Y2MnCo3 (R-3m)

This crystal was derived from Y2FeCo3 (R-3m; itself a constructed crystal) by replacing Fe by Mn.

The geometry is from PBEsol (VASP, 500 eV cutoff) under symmetry constraints. Values from the machine-learned potential PET-OMat-S and MS2 (VASP) follow a separate relaxation.

Computing times, on virtual CPUs of a shared Intel Xeon server
Method | k-points | One run
PBEsol (VASP) | 9×9×9 | not given
MS2 (VASP) | 9×9×9 | not given
PET-OMat-S | n/a | under 1 s on 1 CPU
PBEsol+DMFT (w2dynamics) | 10×10×10 | 12 min on 8 CPUs
One run is the wall time to compute the 6-atom cell from scratch, at fixed geometry with those k-points, plus any analysis of its bands, orbitals and charges, which differs between methods. DMFT's k-points and times are for primitive cells, which can have fewer atoms, and one run covers its bands and all the iterations of its loop.

The formation energy's elemental references include antiferromagnetic fcc Mn. The anisotropy is the energy with the spins across an axis, as a mean over such directions, less that with them along it. Here that axis is the crystal's main axis of symmetry. It is the spin-orbit part alone, with no dipolar or shape energy, for a perfectly ordered crystal at 0 K, from the magnetic force theorem on a finer k-mesh than the one listed (in the first method, 16×16×16). In tests on 17 metals, PBEsol gave the measured sign for 16, but came within a factor of two for only 10. Bulk Y2MnCo3 was computed with parallel spins. At its relaxed geometry under PBEsol, one antiparallel start ends about 60 meV per magnetic atom higher, and no other order was tried.

The crystal is trigonal (R-3m). Its primitive cell in extended XYZ format, in Å:
6
Lattice="2.5548 1.475 3.911 -2.5548 1.475 3.911 0 -2.95 3.911" pbc="T T T"
Mn 0 0 0
Co 0 -1.475 1.956
Co 1.277 0.737 1.956
Co -1.277 0.737 1.956
Y 0 0 4.383
Y 0 0 7.35

Formation energy (eV/atom): PBEsol gives −0.157, PET-OMat-S gives −0.156
Spin moment per atom (μB): PBEsol gives 0.48, MS2 gives 0.91
Volume per atom (Å³): PBEsol gives 14.74, PET-OMat-S gives 15.52
Magnetocrystalline anisotropy (positive for an easy axis), in meV/atom: PBEsol gives −0.042

It has no band gap in PBEsol, and the states at the Fermi level are mainly Co d. Dynamical mean-field theory (PBEsol+DMFT in w2dynamics; U = 7.3 eV and J = 0.88 eV on Co d; U = 6 eV and J = 0.76 eV on Mn d) describes the paramagnet at 600 K. Such results depend on U and J. The paramagnet is a bad metal, in which d electrons of Mn scatter too strongly to form quasiparticles, so it has no mass enhancement. It has unscreened d moments of up to 2.5 μB.

At 0 K, PET-OMat-S finds no imaginary vibration in a supercell of 48 atoms.